Relaxed surfaces of CdONa7F23Mg8 (P1)

Miller indices refer to the conventional cell with roughly a = 5.5 Å, b = 15.2 Å, c = 5.3 Å, alpha = 90.0°, beta = 90.0°, gamma = 90.0°. A slab's termination, or an adsorbate's site, needn't be the most stable one. Unless it was free, the lattice is the bulk crystal's, which may come from another functional.

A (010) slab (1 Cd, 23 F, 8 Mg, 7 Na and 1 O atoms), relaxed in r2SCAN+rVV10 with the first 14 atoms held:
40
Lattice="5.3159 0 0 -0.0146 5.4744 0 0 0 28.6431" pbc="T T F"
F 1.02 1.083 12.824
F 1.579 3.825 12.825
Mg 5.291 2.729 13.182
Mg 2.616 5.469 13.186
F 3.707 1.604 13.596
F 4.2 4.335 13.584
Na 5.219 0.29 15.036
Na 2.702 3.032 15.039
F 0.486 2.571 15.091
F 2.107 5.302 15.093
F 3.684 1.653 16.612
F 4.224 4.387 16.628
Mg 2.634 0.018 16.971
Mg 5.286 2.749 16.971
F 0.481 2.329 7.45
F 2.102 5.356 7.423
Na 2.611 3.101 7.683
Cd 0.017 0.231 7.789
O 4.222 4.359 8.831
F 3.666 1.656 9.037
Mg 5.252 2.805 9.369
Mg 2.694 5.444 9.386
F 1.576 3.845 9.729
F 1.063 1.127 9.782
F 3.139 0.174 11.298
Na 2.562 2.449 11.289
F 4.791 2.903 11.288
Na 0.023 5.178 11.299
F 1.034 1.121 17.37
F 1.562 3.861 17.376
F 3.145 0.176 18.861
F 4.775 2.896 18.862
Na 2.531 2.502 18.962
Na 0.056 5.233 18.963
F 1.15 1.223 20.5
F 1.45 3.961 20.502
Mg 5.212 2.731 20.735
Mg 2.696 5.472 20.734
F 3.765 1.552 21.175
F 4.15 4.291 21.151

A (010) slab (1 Cd, 23 F, 8 Mg, 7 Na and 1 O atoms), relaxed in r2SCAN+rVV10 with the first 14 atoms held:
40
Lattice="5.3159 0 0 -0.0146 5.4744 0 0 0 28.5506" pbc="T T F"
Mg 2.634 0.018 11.557
Mg 5.286 2.749 11.557
F 1.051 1.141 11.96
F 1.544 3.883 11.97
Na 2.56 2.459 13.402
Na 0.03 5.18 13.416
F 3.151 0.2 13.466
F 4.778 2.893 13.472
F 1.031 1.078 14.975
F 1.595 3.823 14.99
Mg 2.625 5.469 15.341
Mg -0.002 2.721 15.35
F 4.257 4.375 15.685
F 3.738 1.592 15.819
F 1.111 1.213 7.377
F 1.491 3.951 7.357
Mg 2.56 0.03 7.8
Mg 0.05 2.77 7.8
F 3.811 1.537 8.029
F 4.106 4.274 8.034
Na 5.193 0.264 9.567
Na 2.731 3.001 9.559
F 0.498 2.6 9.672
F 2.097 5.325 9.672
F 3.701 1.634 11.127
F 4.209 4.369 11.148
F 0.526 2.464 17.24
F 2.077 5.342 17.23
Na 2.753 3.085 17.44
Cd 5.199 0.256 17.472
O 4.256 4.407 18.753
F 3.701 1.66 18.856
Mg 5.288 2.829 19.248
Mg 2.681 5.447 19.274
F 1.048 1.121 19.496
F 1.633 3.819 19.545
Na 5.173 5.19 20.922
Na 2.742 2.464 20.983
F 3.023 0.241 21.164
F 4.916 2.92 21.151

A (10-1) slab (3 Cd, 69 F, 24 Mg, 21 Na and 3 O atoms), relaxed in r2SCAN+rVV10 with the first 40 atoms held:
120
Lattice="7.6206 0 0 -0.0022 15.2411 0 0 0 25.0928" pbc="T T F"
F 1.493 3.833 11.245
F 1.479 11.422 11.229
F 7.472 1.546 11.317
F 7.43 6.132 11.349
F 7.448 9.148 11.302
F 5.05 7.628 11.448
F 7.443 13.769 11.389
F 5.055 15.187 11.401
Mg 1.787 1.915 11.626
Mg 1.719 5.717 11.704
Mg 5.524 5.722 11.695
Mg 1.729 9.507 11.691
Mg 5.543 9.507 11.686
Mg 1.729 13.299 11.736
Mg 5.531 13.29 11.711
Mg 5.569 1.939 11.77
F 6.025 3.848 11.906
F 6.034 11.415 11.933
F 3.639 9.919 12.034
F 3.663 2.291 12.088
F 3.622 5.36 12.093
F 3.631 12.938 12.116
F 1.961 7.626 12.183
F 1.918 15.196 12.299
Cd 7.497 0.141 13.366
Na 7.537 7.57 13.352
Na 3.909 0.107 13.466
Na 3.833 7.572 13.454
O 5.909 1.437 13.618
F 1.364 2.233 13.601
F 1.263 5.357 13.599
F 5.812 6.116 13.622
F 5.866 9.161 13.608
F 1.326 9.907 13.587
F 1.267 12.922 13.62
F 5.88 13.632 13.645
Na 7.227 3.713 13.83
Na 3.338 3.792 13.755
Na 3.323 11.349 13.755
Na 7.215 11.362 13.864
F 3.792 1.62 7.408
F 5.56 3.846 7.363
F 5.566 11.445 7.369
F 3.724 6.013 7.543
F 3.731 9.284 7.52
F 1.5 15.19 7.477
F 1.49 7.621 7.59
F 3.743 13.662 7.671
Mg 1.887 1.866 7.936
Mg 5.615 2.019 7.881
Mg 1.856 5.737 7.943
Mg 5.579 5.668 7.934
Mg 1.86 9.493 7.927
Mg 5.589 9.591 7.907
Mg 1.836 13.352 7.95
F 2.063 3.818 7.988
F 2.063 11.436 8.028
Mg 5.612 13.249 7.978
F 7.535 2.07 8.075
F 7.527 5.536 8.226
F 5.801 7.635 8.166
F 7.539 9.724 8.17
F 7.533 13.148 8.281
F 5.766 15.235 8.293
Cd 3.787 0.123 9.505
Na 3.83 7.591 9.487
Na 0.165 0.111 9.563
Na 0.051 7.59 9.558
O 2.227 1.461 9.786
F 5.29 2.264 9.783
Na 7.33 3.778 9.846
F 5.186 5.347 9.791
F 2.143 6.092 9.821
F 2.184 9.187 9.807
F 5.252 9.923 9.778
F 5.198 12.918 9.824
Na 7.297 11.342 9.858
F 2.187 13.635 9.851
Na 3.466 3.722 9.981
Na 3.476 11.37 9.999
F 3.569 1.544 15.114
F 5.227 3.809 15.085
F 3.509 6.126 15.148
F 3.531 9.14 15.094
F 5.184 11.424 15.098
F 3.512 13.772 15.137
F 1.149 7.629 15.206
F 1.139 15.192 15.218
Mg 5.497 1.866 15.465
Mg 1.61 5.711 15.527
Mg 5.394 5.718 15.544
Mg 1.628 9.506 15.506
Mg 5.409 9.478 15.538
Mg 1.605 13.29 15.533
Mg 1.7 1.916 15.612
Mg 5.395 13.335 15.551
F 2.109 3.832 15.717
F 2.096 11.412 15.686
F 7.405 2.242 15.943
F 7.311 5.361 15.884
F 7.323 9.9 15.876
F 7.302 12.946 15.925
F 5.677 7.612 16.07
F 5.649 15.191 16.156
Cd 3.57 0.045 17.247
Na 3.548 7.544 17.194
Na 0.097 7.614 17.185
Na 0.177 0.184 17.312
F 5.161 2.181 17.413
Na 6.694 3.814 17.378
F 4.966 5.285 17.414
F 1.803 6.136 17.417
F 1.912 9.211 17.405
F 5.015 9.917 17.417
Na 6.628 11.429 17.398
F 4.875 13.037 17.438
F 1.941 13.552 17.432
O 2.092 1.448 17.498
Na 3.39 3.533 17.539
Na 3.302 11.359 17.525

A (101) slab (3 Cd, 69 F, 24 Mg, 21 Na and 3 O atoms), relaxed in r2SCAN+rVV10 with the first 40 atoms held:
120
Lattice="7.6409 0 0 0.0197 15.2411 0 0 0 25.164" pbc="T T F"
F 6.261 7.634 11.219
F 6.318 15.192 11.224
F 0.289 5.365 11.305
F 0.277 12.93 11.311
F 0.285 2.241 11.405
F 0.308 9.915 11.368
F 2.646 3.839 11.466
F 2.672 11.427 11.452
Mg 5.947 1.945 11.746
Mg 2.197 5.723 11.705
Mg 6.026 5.727 11.7
Mg 2.214 9.512 11.716
Mg 6.04 9.512 11.719
Mg 2.175 13.305 11.717
Mg 6.02 13.295 11.708
Mg 2.271 1.921 11.77
F 1.619 15.202 11.922
F 4.108 6.125 12.044
F 1.727 7.632 11.961
O 4.109 1.445 12.14
F 4.128 9.169 12.098
F 4.097 13.64 12.114
F 5.827 3.854 12.207
F 5.809 11.42 12.217
Na 0.192 3.8 13.383
Na 0.2 11.357 13.369
Na 3.939 3.721 13.464
Na 3.914 11.371 13.454
F 6.455 1.551 13.635
F 1.863 5.366 13.618
F 6.428 6.137 13.594
F 6.479 9.153 13.612
F 1.929 9.924 13.635
F 1.85 12.944 13.629
F 6.398 13.774 13.609
Cd 4.406 0.148 13.72
F 1.865 2.297 13.659
Na 4.431 7.577 13.761
Na 0.492 0.114 13.945
Na 0.511 7.58 13.87
F 2.13 7.641 7.39
F 2.283 15.179 7.396
F 4.025 5.579 7.542
F 4.028 2.1 7.601
F 6.162 3.826 7.639
F 4.034 9.775 7.602
F 6.296 11.429 7.616
F 4.025 12.968 7.608
Mg 2.116 1.829 7.892
Mg 2.155 5.79 7.916
Mg 5.941 1.902 7.975
Mg 5.896 5.692 7.965
Mg 2.159 9.459 7.953
Mg 5.917 9.556 7.982
Mg 5.874 13.283 8.012
Mg 2.186 13.383 7.962
F 2.02 3.847 8.124
F 5.758 7.637 8.118
F 0.2 5.873 8.192
F 1.935 11.426 8.203
F 5.639 15.174 8.205
O 0.208 1.664 8.264
F 0.217 9.358 8.27
F 0.207 13.521 8.324
Na 3.924 3.758 9.427
Na 0.125 3.711 9.48
Na 3.907 11.376 9.473
Na 0.066 11.397 9.565
Cd 0.379 0.212 9.746
F 2.499 1.567 9.831
F 5.532 5.395 9.842
F 2.472 6.143 9.799
Na 0.427 7.552 9.802
F 2.547 9.151 9.823
F 2.495 13.767 9.839
F 5.56 2.264 9.87
Na 4.26 7.562 9.942
F 5.609 9.915 9.859
F 5.566 12.887 9.877
Na 4.216 0.154 10.024
F 4.217 5.343 15.137
F 2.552 7.641 15.095
F 4.188 12.94 15.148
F 2.573 15.21 15.131
F 4.193 2.264 15.221
F 4.24 9.945 15.193
F 6.584 11.426 15.231
F 6.54 3.829 15.255
Mg 2.328 5.712 15.515
Mg 6.13 5.729 15.505
Mg 2.346 9.55 15.535
Mg 6.147 9.506 15.51
Mg 2.312 13.256 15.505
Mg 6.09 13.296 15.509
Mg 6.151 1.926 15.593
Mg 2.258 2.023 15.565
F 5.669 7.63 15.723
F 5.585 15.21 15.689
F 0.41 6.112 15.866
F 0.434 9.2 15.905
F 0.389 13.634 15.881
O 0.382 1.569 16.054
F 2.082 3.87 16.107
F 2.074 11.436 16.126
Na 0.009 3.74 17.187
Na 4.185 3.887 17.179
Na 4.215 11.268 17.194
Na 7.646 11.365 17.195
Cd 1.017 0.106 17.301
F 5.875 5.402 17.422
F 2.724 6.114 17.418
Na 1.083 7.625 17.371
F 2.764 9.171 17.431
F 5.927 9.85 17.432
F 5.83 12.986 17.414
F 2.777 1.537 17.499
F 5.699 2.199 17.493
Na 4.383 7.578 17.488
F 2.552 13.821 17.485
Na 4.458 0.132 17.578

A (001) slab (2 Cd, 46 F, 16 Mg, 14 Na and 2 O atoms), relaxed in r2SCAN+rVV10 with the first 32 atoms held:
80
Lattice="5.4744 0 0 0.0122 15.2411 0 0 0 24.9868" pbc="T T F"
F 2.88 11.424 10.643
F 2.872 3.835 10.663
Cd 0.231 0.145 11.055
Mg 2.815 1.917 11.141
Mg 2.715 5.719 11.149
Na 0.276 7.574 11.073
Mg 2.735 9.508 11.149
Na 5.191 3.718 11.199
Na 5.166 11.367 11.216
Mg 2.707 13.301 11.18
F 2.555 7.628 11.662
F 2.45 15.198 11.716
F 1.066 5.36 12.189
F 1.124 9.91 12.225
F 1.061 12.925 12.208
F 1.134 2.236 12.261
F 3.865 9.919 12.726
F 3.837 2.292 12.78
F 3.807 5.361 12.756
F 3.804 12.939 12.78
F 5.282 7.628 13.29
F 5.325 15.186 13.261
Na 2.443 3.794 13.748
Na 2.439 11.351 13.739
Mg 5.448 5.721 13.797
Mg 5.471 9.506 13.805
Mg 5.448 13.289 13.815
Na 3.05 0.108 13.94
Mg 5.424 1.938 13.883
Na 3.011 7.573 13.879
F 0.183 3.847 14.298
F 0.177 11.413 14.325
F 3.756 2.035 7.473
F 3.697 5.636 7.634
F 3.723 9.605 7.628
F 3.662 13.273 7.724
F 0.269 15.218 7.92
F 0.216 7.625 7.96
Na 2.679 7.598 8.127
Na 2.763 0.124 8.202
Na 2.679 3.76 8.364
Na 2.66 11.399 8.362
Mg 5.319 1.853 8.532
F 0.293 3.835 8.532
Mg 5.346 5.767 8.548
Mg 5.363 9.463 8.548
Mg 5.35 13.417 8.549
F 0.282 11.45 8.557
F 1.63 1.64 9.516
F 1.612 9.245 9.523
F 1.577 6.059 9.551
F 1.545 13.711 9.632
O 4.42 1.489 10.181
F 4.41 6.042 10.21
F 4.457 9.235 10.231
F 4.453 13.565 10.286
F 1.701 1.617 14.824
F 1.648 6.082 14.769
F 1.696 9.206 14.76
F 1.642 13.7 14.767
F 4.304 6.073 15.405
F 4.331 9.284 15.464
F 4.31 13.563 15.453
O 4.486 1.492 15.588
F 3.015 3.855 16.343
Mg 2.783 1.879 16.418
Mg 2.603 5.778 16.402
Mg 2.594 9.424 16.433
Mg 2.586 13.336 16.39
F 2.924 11.415 16.457
Cd 0.23 0.127 16.562
Na 5.461 3.702 16.567
Na 5.34 11.343 16.565
Na 5.411 7.57 16.807
F 2.957 7.612 17.038
F 2.674 15.164 16.958
F 0.966 5.599 17.337
F 0.842 13.337 17.281
F 0.957 9.584 17.365
F 1.201 2.015 17.505
